Relaxed structures from a DFT study of CO adsorbed on bare β-Si3N4(0001)

They can include metastable forms and reference structures, such as a clean host or a free molecule. Learned potentials proposed many of the starting structures, and made any amorphous part.

A slab (CH18N60OSi45), relaxed in r2SCAN+rVV10 with the first 60 atoms held:
125
Lattice="13.1581 0 0 -6.5791 11.3953 0 0 0 24" pbc="T T F"
H 10.907 0.976 5
H 6.859 1.361 5
H 1.971 1.461 5
H 4.328 4.775 5
H 0.28 5.159 5
H 8.55 5.26 5
H -2.251 8.573 5
H 6.859 8.957 5
H 1.971 9.058 5
H 4.546 1.866 5.36
H -0.657 2.727 5.36
H 9.268 3.005 5.359
H -2.033 5.664 5.36
H 5.922 6.525 5.36
H 2.689 6.803 5.359
H 4.546 9.463 5.36
H -0.657 10.323 5.36
H -3.89 10.602 5.359
N 8.772 0 6.197
Si 10.487 0.212 6.197
Si 7.731 1.379 6.197
Si 1.52 2.207 6.197
N -0.203 2.392 6.197
N 4.609 2.426 6.197
N 8.752 2.779 6.197
N 2.193 3.798 6.197
Si 3.908 4.011 6.197
Si 1.152 5.177 6.197
Si 8.099 6.006 6.197
N -1.97 6.225 6.197
N 6.376 6.191 6.197
N 2.173 6.577 6.197
N -4.386 7.597 6.197
Si -2.672 7.809 6.197
Si 7.731 8.975 6.197
Si 1.52 9.804 6.197
N -0.203 9.989 6.197
N 4.609 10.023 6.197
N -4.406 10.375 6.197
N 4.386 0 7.649
N 10.985 1.02 7.649
N 1.97 1.372 7.649
N 6.782 1.406 7.649
Si 5.059 1.591 7.649
Si -1.152 2.42 7.649
Si 9.251 3.586 7.649
N -2.193 3.799 7.649
N 4.406 4.818 7.649
N 0.203 5.205 7.649
N 8.549 5.171 7.649
Si -1.52 5.389 7.649
Si 5.427 6.218 7.649
Si 2.672 7.384 7.649
N 4.386 7.597 7.649
N -2.173 8.617 7.649
N 1.97 8.969 7.649
N 6.782 9.003 7.649
Si 5.059 9.188 7.649
Si -1.152 10.017 7.649
Si -3.908 11.183 7.649
Si 10.501 0.189 9.074
Si 7.753 1.402 9.071
Si 1.484 2.229 9.083
N -0.235 2.368 9.103
N 4.665 2.414 9.117
N 8.729 2.83 9.116
N 2.204 3.812 9.109
Si 3.93 3.984 9.084
Si 1.166 5.202 9.077
Si 8.06 5.996 9.076
N -1.918 6.223 9.119
N 6.341 6.157 9.122
N 2.158 6.621 9.11
N 8.769 7.589 9.121
Si -2.658 7.78 9.072
Si 7.746 8.982 9.065
Si 1.498 9.793 9.081
N -0.23 9.942 9.114
N 4.655 10.012 9.115
N -4.404 10.386 9.108
N 2.193 11.386 9.114
N 10.887 1.045 10.531
N 6.831 1.306 10.546
N 2.033 1.44 10.494
N 0.231 5.096 10.543
Si -3.878 11.275 10.517
Si 5.106 1.587 10.642
Si -1.148 2.414 10.644
Si 9.253 3.615 10.644
N 10.961 3.799 10.593
N 4.341 4.796 10.576
N 8.605 5.255 10.559
Si -1.489 5.364 10.636
Si 2.665 7.37 10.648
N 4.387 7.592 10.601
N -2.292 8.662 10.551
N 2.028 9.018 10.562
N 6.83 8.969 10.555
Si 5.065 9.179 10.638
Si -1.152 10.003 10.633
N -2.179 11.389 10.597
Si 5.398 6.191 10.654
Si 10.483 0.002 11.799
Si 7.966 1.466 11.797
Si 3.84 3.715 11.814
Si 1.397 5.124 11.787
Si 7.93 6.204 11.79
Si -2.682 7.589 11.797
Si -5.234 9.106 11.814
Si 1.348 9.959 11.797
Si 1.374 2.039 11.999
N -0.238 2.287 12.012
N 8.751 2.835 12.045
N -1.957 6.192 12.034
N 6.355 6.254 12.044
N 2.191 6.506 12.005
N -0.236 9.961 12.038
N 4.682 10.015 12.042
N -4.561 10.622 12.031
N 4.69 2.376 12.053
N 8.793 0.001 12.258
N 2.183 3.667 12.279
N -4.368 7.685 12.261
C 1.745 0.386 13.023
O 1.575 0.131 14.168
